Relaxed structures: Pm-3m BaZrO3(100) on P63mc CdSe(10-10)

5 cells of BaZrO3(100) on 3 of CdSe(10-10), with [010] along [1-210]; the film is strained by +3.2% and +0.8% in the plane and −0.7% along its normal. The learned potential PET-MAD placed the film on the substrate, for up to three pairs of terminations. DFT then relaxed up to 6 Å on each side of the interface, with the rest of the substrate held and the rest of the film rigid, and the same atoms of each slab alone.

The interface (25 Ba, 36 Cd, 75 O, 36 Se and 25 Zr atoms), relaxed in r2SCAN+rVV10:
197
Lattice="4.3285 0 0 0 21.146 0 0 0 56" pbc="T T F"
Se 2.163 4.154 7.455
Se 2.163 11.203 7.455
Se 2.163 18.252 7.455
Cd 2.167 6.535 8.292
Cd 2.167 13.584 8.292
Cd 2.167 20.633 8.292
Cd 0 3.524 8.803
Cd 0 10.572 8.803
Cd 0 17.621 8.803
Se 0.001 0.805 8.923
Se 0.001 7.853 8.923
Se 0.001 14.902 8.923
Se 4.328 4.354 11.357
Cd 0.001 7.003 11.443
Se 4.328 11.402 11.357
Cd 0.001 14.052 11.443
Se 4.328 18.451 11.357
Cd 0.001 21.1 11.443
Se 2.164 0.87 12.635
Cd 2.164 3.523 12.635
Se 2.164 7.919 12.635
Cd 2.164 10.571 12.635
Se 2.164 14.967 12.635
Cd 2.164 17.62 12.635
Cd 2.164 -0.002 15.134
Se 2.164 4.394 15.134
Cd 2.164 7.047 15.134
Se 2.164 11.443 15.134
Cd 2.164 14.096 15.134
Se 2.164 18.492 15.134
Se 0 0.87 16.384
Cd 0 3.523 16.384
Se 0 7.919 16.384
Cd 0 10.571 16.384
Se 0 14.967 16.384
Cd 0 17.62 16.384
Cd 0 -0.002 18.883
Se 0 4.394 18.883
Cd 0 7.047 18.883
Se 0 11.443 18.883
Cd 0 14.096 18.883
Se 0 18.492 18.883
Se 2.164 0.87 20.132
Cd 2.164 3.523 20.132
Se 2.164 7.919 20.132
Cd 2.164 10.571 20.132
Se 2.164 14.967 20.132
Cd 2.164 17.62 20.132
Cd 2.164 -0.002 22.631
Se 2.164 4.394 22.631
Cd 2.164 7.047 22.631
Se 2.164 11.443 22.631
Cd 2.164 14.096 22.631
Se 2.164 18.492 22.631
Se 4.328 1.071 23.614
Se 0.001 7.956 23.845
Se 4.322 14.913 23.798
Cd 0.002 17.515 23.8
Cd 0.001 3.696 24.006
Cd 0.001 10.658 23.999
Cd 4.322 21.121 25.916
Se 4.314 18.533 26.228
Cd 0.023 6.946 26.28
Cd 4.199 14.424 26.393
Se 0.035 11.67 26.539
Se 0.046 4.211 26.649
Se 2.041 15.524 27.328
Se 2.158 0.354 27.364
Se 2.187 7.903 27.434
Cd 2.214 10.517 27.635
Cd 2.151 18.239 27.642
Cd 2.222 2.908 27.692
O 2.256 10.615 29.846
O 2.257 18.63 29.786
O 2.246 2.446 29.887
Ba 0.092 12.562 30.036
Ba 4.293 16.509 30.015
Ba 0.037 20.91 29.987
Ba 0.069 4.21 30.147
O 2.248 5.883 30.055
Ba 0.055 8.189 30.064
O 2.424 14.307 30.095
O 2.226 20.956 31.701
O 2.232 8.28 31.842
O 0.07 1.889 31.907
Zr 2.23 1.978 31.916
O 0.075 10.359 31.912
Zr 2.239 10.396 31.941
O 0.071 18.843 31.869
Zr 2.212 18.796 31.888
Zr 2.233 6.164 32.008
Zr 2.219 14.562 32.024
O 2.249 16.707 31.956
O 0.073 6.199 32.054
O 0.117 14.617 32.065
O 2.225 12.45 32.203
O 2.231 4.033 32.264
O 2.242 1.788 34.029
O 2.25 10.279 34.044
O 2.242 18.875 33.992
Ba 0.074 4.045 34.106
O 2.246 6.233 34.107
Ba 0.079 8.264 34.116
Ba 0.064 12.47 34.102
O 2.323 14.642 34.116
Ba 0.062 16.69 34.086
Ba 0.073 20.96 34.056
O 0.082 1.908 36.135
Zr 2.246 1.908 36.135
O 2.246 4.022 36.135
O 0.082 6.137 36.135
Zr 2.246 6.137 36.135
O 2.246 8.252 36.135
O 0.082 10.366 36.135
Zr 2.246 10.366 36.135
O 2.246 12.481 36.135
O 0.082 14.595 36.135
Zr 2.246 14.595 36.135
O 2.246 16.71 36.135
O 0.082 18.825 36.135
Zr 2.246 18.825 36.135
O 2.246 20.939 36.135
O 2.246 1.908 38.217
Ba 0.082 4.022 38.217
O 2.246 6.137 38.217
Ba 0.082 8.252 38.217
O 2.246 10.366 38.217
Ba 0.082 12.481 38.217
O 2.246 14.595 38.217
Ba 0.082 16.71 38.217
O 2.246 18.825 38.217
Ba 0.082 20.939 38.217
O 0.082 1.908 40.299
Zr 2.246 1.908 40.299
O 2.246 4.022 40.299
O 0.082 6.137 40.299
Zr 2.246 6.137 40.299
O 2.246 8.252 40.299
O 0.082 10.366 40.299
Zr 2.246 10.366 40.299
O 2.246 12.481 40.299
O 0.082 14.595 40.299
Zr 2.246 14.595 40.299
O 2.246 16.71 40.299
O 0.082 18.825 40.299
Zr 2.246 18.825 40.299
O 2.246 20.939 40.299
O 2.246 1.908 42.382
Ba 0.082 4.022 42.382
O 2.246 6.137 42.382
Ba 0.082 8.252 42.382
O 2.246 10.366 42.382
Ba 0.082 12.481 42.382
O 2.246 14.595 42.382
Ba 0.082 16.71 42.382
O 2.246 18.825 42.382
Ba 0.082 20.939 42.382
O 0.086 1.905 44.438
Zr 2.241 1.906 44.433
O 2.251 4.021 44.448
O 0.086 6.134 44.438
Zr 2.241 6.135 44.433
O 2.251 8.25 44.448
O 0.086 10.363 44.438
Zr 2.241 10.365 44.433
O 2.251 12.479 44.448
O 0.086 14.592 44.438
Zr 2.241 14.594 44.433
O 2.251 16.708 44.448
O 0.086 18.821 44.438
Zr 2.241 18.823 44.433
O 2.251 20.937 44.448
O 2.25 1.906 46.541
O 2.25 6.136 46.541
O 2.25 10.365 46.541
O 2.25 14.594 46.541
O 2.25 18.823 46.541
Ba 0.079 4.018 46.635
Ba 0.079 8.248 46.635
Ba 0.079 12.477 46.635
Ba 0.079 16.706 46.635
Ba 0.079 20.935 46.635
O 0.087 1.904 48.491
Zr 2.245 1.904 48.497
O 2.249 4.022 48.547
O 0.087 6.133 48.491
Zr 2.245 6.133 48.497
O 2.249 8.251 48.547
O 0.087 10.362 48.491
Zr 2.245 10.362 48.497
O 2.249 12.48 48.547
O 0.087 14.592 48.491
Zr 2.245 14.592 48.497
O 2.249 16.709 48.547
O 0.087 18.821 48.491
Zr 2.245 18.821 48.497
O 2.249 20.939 48.547

The strained slab of Pm-3m BaZrO3(100) alone (25 Ba, 75 O and 25 Zr atoms), relaxed in r2SCAN+rVV10:
125
Lattice="4.3285 0 0 0 21.146 0 0 0 32" pbc="T T F"
O 2.101 1.897 6.692
O 2.1 6.127 6.692
O 2.102 10.355 6.692
O 2.1 14.584 6.692
O 2.101 18.814 6.692
Ba 0.239 4.011 6.86
Ba 0.239 8.241 6.86
Ba 0.239 12.47 6.86
Ba 0.239 16.699 6.86
Ba 0.24 20.928 6.86
O 0.069 1.898 8.739
Zr 2.301 1.897 8.704
O 2.243 4.012 8.74
O 0.068 6.127 8.739
Zr 2.303 6.126 8.705
O 2.243 8.241 8.742
O 0.069 10.356 8.739
Zr 2.302 10.355 8.704
O 2.243 12.47 8.74
O 0.068 14.585 8.739
Zr 2.303 14.584 8.704
O 2.243 16.7 8.74
O 0.069 18.814 8.739
Zr 2.302 18.814 8.704
O 2.242 20.929 8.74
O 2.206 1.897 10.831
O 2.205 6.126 10.83
O 2.205 10.356 10.83
O 2.205 14.585 10.831
O 2.205 18.814 10.831
Ba 0.116 4.012 10.87
Ba 0.117 8.242 10.868
Ba 0.117 12.471 10.87
Ba 0.116 16.7 10.869
Ba 0.116 20.929 10.869
O 0.08 1.898 12.899
Zr 2.244 1.898 12.899
O 2.244 4.013 12.899
O 0.08 6.127 12.899
Zr 2.244 6.127 12.899
O 2.244 8.242 12.899
O 0.08 10.356 12.899
Zr 2.244 10.356 12.899
O 2.244 12.471 12.899
O 0.08 14.586 12.899
Zr 2.244 14.586 12.899
O 2.244 16.7 12.899
O 0.08 18.815 12.899
Zr 2.244 18.815 12.899
O 2.244 20.929 12.899
O 2.244 1.898 14.981
Ba 0.08 4.013 14.981
O 2.244 6.127 14.981
Ba 0.08 8.242 14.981
O 2.244 10.356 14.981
Ba 0.08 12.471 14.981
O 2.244 14.586 14.981
Ba 0.08 16.7 14.981
O 2.244 18.815 14.981
Ba 0.08 20.929 14.981
O 0.08 1.898 17.064
Zr 2.244 1.898 17.064
O 2.244 4.013 17.064
O 0.08 6.127 17.064
Zr 2.244 6.127 17.064
O 2.244 8.242 17.064
O 0.08 10.356 17.064
Zr 2.244 10.356 17.064
O 2.244 12.471 17.064
O 0.08 14.586 17.064
Zr 2.244 14.586 17.064
O 2.244 16.7 17.064
O 0.08 18.815 17.064
Zr 2.244 18.815 17.064
O 2.244 20.929 17.064
O 2.244 1.898 19.146
Ba 0.08 4.013 19.146
O 2.244 6.127 19.146
Ba 0.08 8.242 19.146
O 2.244 10.356 19.146
Ba 0.08 12.471 19.146
O 2.244 14.586 19.146
Ba 0.08 16.7 19.146
O 2.244 18.815 19.146
Ba 0.08 20.929 19.146
O 0.084 1.895 21.203
Zr 2.239 1.897 21.198
O 2.248 4.011 21.213
O 0.084 6.124 21.203
Zr 2.239 6.126 21.198
O 2.248 8.24 21.213
O 0.084 10.353 21.203
Zr 2.239 10.355 21.198
O 2.248 12.469 21.213
O 0.084 14.583 21.203
Zr 2.239 14.584 21.198
O 2.248 16.699 21.213
O 0.084 18.812 21.203
Zr 2.239 18.814 21.198
O 2.248 20.928 21.213
O 2.248 1.897 23.306
O 2.248 6.126 23.306
O 2.248 10.355 23.306
O 2.248 14.585 23.306
O 2.248 18.814 23.306
Ba 0.077 4.009 23.399
Ba 0.077 8.238 23.399
Ba 0.077 12.467 23.399
Ba 0.077 16.696 23.399
Ba 0.077 20.926 23.399
O 0.085 1.894 25.255
Zr 2.243 1.894 25.262
O 2.247 4.012 25.312
O 0.085 6.123 25.255
Zr 2.243 6.124 25.262
O 2.247 8.241 25.312
O 0.085 10.353 25.255
Zr 2.243 10.353 25.262
O 2.247 12.471 25.312
O 0.085 14.582 25.255
Zr 2.243 14.582 25.262
O 2.247 16.7 25.312
O 0.085 18.811 25.255
Zr 2.243 18.811 25.262
O 2.247 20.929 25.312

The interface (25 Ba, 36 Cd, 75 O, 36 Se and 25 Zr atoms), relaxed in r2SCAN+rVV10:
197
Lattice="4.3285 0 0 0 21.146 0 0 0 56" pbc="T T F"
Se 2.163 4.154 7.413
Se 2.163 11.203 7.413
Se 2.163 18.252 7.413
Cd 2.167 6.535 8.25
Cd 2.167 13.584 8.25
Cd 2.167 20.633 8.25
Cd 0 3.524 8.762
Cd 0 10.572 8.762
Cd 0 17.621 8.762
Se 0.001 0.805 8.881
Se 0.001 7.853 8.881
Se 0.001 14.902 8.881
Se 4.328 4.354 11.315
Se 4.328 11.402 11.315
Se 4.328 18.451 11.315
Cd 0.001 7.003 11.401
Cd 0.001 14.052 11.401
Cd 0.001 21.1 11.401
Se 2.164 0.87 12.593
Cd 2.164 3.523 12.593
Se 2.164 7.919 12.593
Cd 2.164 10.571 12.593
Se 2.164 14.967 12.593
Cd 2.164 17.62 12.593
Cd 2.164 -0.002 15.092
Se 2.164 4.394 15.092
Cd 2.164 7.047 15.092
Se 2.164 11.443 15.092
Cd 2.164 14.096 15.092
Se 2.164 18.492 15.092
Se 0 0.87 16.342
Cd 0 3.523 16.342
Se 0 7.919 16.342
Cd 0 10.571 16.342
Se 0 14.967 16.342
Cd 0 17.62 16.342
Cd 0 -0.002 18.841
Se 0 4.394 18.841
Cd 0 7.047 18.841
Se 0 11.443 18.841
Cd 0 14.096 18.841
Se 0 18.492 18.841
Se 2.164 0.87 20.09
Cd 2.164 3.523 20.09
Se 2.164 7.919 20.09
Cd 2.164 10.571 20.09
Se 2.164 14.967 20.09
Cd 2.164 17.62 20.09
Cd 2.164 -0.002 22.59
Se 2.164 4.394 22.59
Cd 2.164 7.047 22.59
Se 2.164 11.443 22.59
Cd 2.164 14.096 22.59
Se 2.164 18.492 22.59
Se 4.317 15.135 23.607
Se 4.317 0.912 23.79
Se 4.312 7.844 23.838
Cd 4.321 10.458 23.759
Cd 0.015 17.758 23.92
Cd 0.007 3.618 23.964
Cd 4.244 14.07 25.939
Se 0.132 11.511 26.18
Cd 4.308 20.928 26.182
Se 0.119 4.556 26.531
Cd 4.145 7.271 26.456
Se 0.756 18.357 26.471
Se 2.139 0.755 27.252
Se 2.091 14.703 27.306
Se 1.981 8.42 27.355
Cd 3.129 17.057 27.539
Cd 2.372 3.326 27.581
Cd 2.365 11.15 27.604
O 1.55 11.531 29.637
O 1.51 3.131 29.697
O 3.418 17.819 29.711
Zr 1.323 0.927 29.938
Zr 1.341 13.721 29.933
Zr 1.278 5.248 30.033
O 3.565 5.228 30.034
Zr 1.319 9.316 29.975
Zr 1.262 17.921 30.002
O 3.674 0.992 30.131
O 3.663 9.424 30.082
O 3.679 13.654 30.069
O 1.349 19.99 30.095
O 1.329 15.819 30.165
O 1.373 7.28 30.345
Ba 3.534 11.535 31.848
Ba 3.503 3.074 31.888
O 1.484 13.539 31.94
Ba 3.507 15.725 31.928
O 1.283 17.941 31.947
O 1.486 1.085 31.963
O 1.369 4.971 31.973
Ba 3.512 7.33 31.986
O 1.474 9.604 31.971
Ba 3.501 20.083 31.954
O 3.574 0.956 34.049
O 1.396 7.31 33.99
Zr 1.381 9.452 34.047
Zr 1.384 13.643 34.041
O 3.576 13.684 34.046
O 1.391 15.781 34.009
O 1.392 20.008 34.032
Zr 1.375 0.993 34.05
O 1.403 3.084 34.133
Zr 1.374 5.189 34.067
O 3.552 5.209 34.066
O 3.576 9.421 34.07
O 1.405 11.554 34.117
Zr 1.375 17.892 34.062
O 3.531 17.894 34.052
O 1.391 0.974 36.114
Ba 3.555 3.089 36.114
O 1.391 5.204 36.114
Ba 3.555 7.318 36.114
O 1.391 9.433 36.114
Ba 3.555 11.547 36.114
O 1.391 13.662 36.114
Ba 3.555 15.777 36.114
O 1.391 17.891 36.114
Ba 3.555 20.006 36.114
Zr 1.391 0.974 38.197
O 3.555 0.974 38.197
O 1.391 3.089 38.197
Zr 1.391 5.204 38.197
O 3.555 5.204 38.197
O 1.391 7.318 38.197
Zr 1.391 9.433 38.197
O 3.555 9.433 38.197
O 1.391 11.547 38.197
Zr 1.391 13.662 38.197
O 3.555 13.662 38.197
O 1.391 15.777 38.197
Zr 1.391 17.891 38.197
O 3.555 17.891 38.197
O 1.391 20.006 38.197
O 1.391 0.974 40.279
Ba 3.555 3.089 40.279
O 1.391 5.204 40.279
Ba 3.555 7.318 40.279
O 1.391 9.433 40.279
Ba 3.555 11.547 40.279
O 1.391 13.662 40.279
Ba 3.555 15.777 40.279
O 1.391 17.891 40.279
Ba 3.555 20.006 40.279
Zr 1.391 0.974 42.361
O 3.555 0.974 42.361
O 1.391 3.089 42.361
Zr 1.391 5.204 42.361
O 3.555 5.204 42.361
O 1.391 7.318 42.361
Zr 1.391 9.433 42.361
O 3.555 9.433 42.361
O 1.391 11.547 42.361
Zr 1.391 13.662 42.361
O 3.555 13.662 42.361
O 1.391 15.777 42.361
Zr 1.391 17.891 42.361
O 3.555 17.891 42.361
O 1.391 20.006 42.361
O 1.388 0.973 44.429
Ba 3.557 3.088 44.402
O 1.388 5.203 44.429
Ba 3.557 7.317 44.402
O 1.388 9.432 44.429
Ba 3.557 11.546 44.402
O 1.388 13.661 44.429
Ba 3.557 15.776 44.402
O 1.388 17.89 44.429
Ba 3.557 20.005 44.402
O 3.551 0.971 46.544
O 1.387 3.087 46.531
O 3.551 5.2 46.544
O 1.387 7.317 46.531
O 3.551 9.429 46.544
O 1.387 11.546 46.531
O 3.551 13.659 46.544
O 1.387 15.775 46.531
O 3.551 17.888 46.544
O 1.387 20.004 46.531
Zr 1.397 0.975 46.568
Zr 1.397 5.205 46.568
Zr 1.397 9.434 46.568
Zr 1.397 13.663 46.568
Zr 1.397 17.892 46.568
Ba 3.567 3.093 48.399
Ba 3.567 7.322 48.399
Ba 3.567 11.551 48.399
Ba 3.567 15.781 48.399
Ba 3.567 20.01 48.399
O 1.375 0.969 48.585
O 1.375 5.198 48.585
O 1.375 9.427 48.585
O 1.375 13.656 48.585
O 1.375 17.885 48.585

The strained slab of Pm-3m BaZrO3(100) alone (25 Ba, 75 O and 25 Zr atoms), relaxed in r2SCAN+rVV10:
125
Lattice="4.3285 0 0 0 21.146 0 0 0 32" pbc="T T F"
Zr 1.362 0.977 6.733
O 3.623 0.975 6.742
O 1.441 3.087 6.683
Zr 1.361 5.207 6.734
O 3.624 5.203 6.742
O 1.442 7.316 6.684
Zr 1.36 9.437 6.734
O 3.625 9.433 6.743
O 1.442 11.545 6.68
Zr 1.359 13.664 6.733
O 3.623 13.659 6.744
O 1.44 15.774 6.685
Zr 1.367 17.893 6.734
O 3.62 17.89 6.744
O 1.442 20.004 6.683
Ba 3.551 3.091 8.597
Ba 3.548 7.321 8.598
Ba 3.55 11.549 8.601
Ba 3.549 15.779 8.599
Ba 3.553 20.009 8.599
O 1.433 0.974 8.691
O 1.433 5.202 8.691
O 1.433 9.438 8.691
O 1.433 13.66 8.691
O 1.431 17.893 8.691
Zr 1.402 0.976 10.798
O 3.584 0.973 10.792
O 1.419 3.09 10.784
Zr 1.404 5.205 10.797
O 3.582 5.203 10.793
O 1.42 7.319 10.782
Zr 1.401 9.434 10.797
O 3.585 9.432 10.792
O 1.421 11.549 10.785
Zr 1.404 13.664 10.798
O 3.584 13.661 10.793
O 1.422 15.777 10.781
Zr 1.401 17.894 10.797
O 3.584 17.891 10.793
O 1.421 20.007 10.784
O 1.412 0.977 12.849
Ba 3.577 3.092 12.849
O 1.412 5.206 12.849
Ba 3.577 7.321 12.849
O 1.412 9.435 12.849
Ba 3.577 11.55 12.849
O 1.412 13.665 12.849
Ba 3.577 15.779 12.849
O 1.412 17.894 12.849
Ba 3.577 20.008 12.849
Zr 1.412 0.977 14.932
O 3.577 0.977 14.932
O 1.412 3.092 14.932
Zr 1.412 5.206 14.932
O 3.577 5.206 14.932
O 1.412 7.321 14.932
Zr 1.412 9.435 14.932
O 3.577 9.435 14.932
O 1.412 11.55 14.932
Zr 1.412 13.665 14.932
O 3.577 13.665 14.932
O 1.412 15.779 14.932
Zr 1.412 17.894 14.932
O 3.577 17.894 14.932
O 1.412 20.008 14.932
O 1.412 0.977 17.014
Ba 3.577 3.092 17.014
O 1.412 5.206 17.014
Ba 3.577 7.321 17.014
O 1.412 9.435 17.014
Ba 3.577 11.55 17.014
O 1.412 13.665 17.014
Ba 3.577 15.779 17.014
O 1.412 17.894 17.014
Ba 3.577 20.008 17.014
Zr 1.412 0.977 19.096
O 3.577 0.977 19.096
O 1.412 3.092 19.096
Zr 1.412 5.206 19.096
O 3.577 5.206 19.096
O 1.412 7.321 19.096
Zr 1.412 9.435 19.096
O 3.577 9.435 19.096
O 1.412 11.55 19.096
Zr 1.412 13.665 19.096
O 3.577 13.665 19.096
O 1.412 15.779 19.096
Zr 1.412 17.894 19.096
O 3.577 17.894 19.096
O 1.412 20.008 19.096
Ba 3.578 3.091 21.137
Ba 3.578 7.32 21.137
Ba 3.578 11.549 21.137
Ba 3.578 15.778 21.137
Ba 3.578 20.007 21.137
O 1.409 0.976 21.165
O 1.409 5.205 21.165
O 1.409 9.434 21.165
O 1.409 13.664 21.165
O 1.409 17.893 21.165
Zr 1.418 0.978 23.303
O 3.573 0.973 23.279
O 1.409 3.09 23.266
Zr 1.418 5.207 23.303
O 3.573 5.203 23.279
O 1.409 7.319 23.266
Zr 1.418 9.436 23.303
O 3.573 9.432 23.279
O 1.409 11.548 23.266
Zr 1.418 13.666 23.303
O 3.573 13.661 23.279
O 1.409 15.778 23.266
Zr 1.418 17.895 23.303
O 3.573 17.89 23.279
O 1.409 20.007 23.266
Ba 3.589 3.095 25.134
Ba 3.589 7.325 25.134
Ba 3.589 11.554 25.134
Ba 3.589 15.783 25.134
Ba 3.589 20.012 25.134
O 1.397 0.971 25.32
O 1.397 5.2 25.32
O 1.397 9.429 25.32
O 1.397 13.659 25.32
O 1.397 17.888 25.32
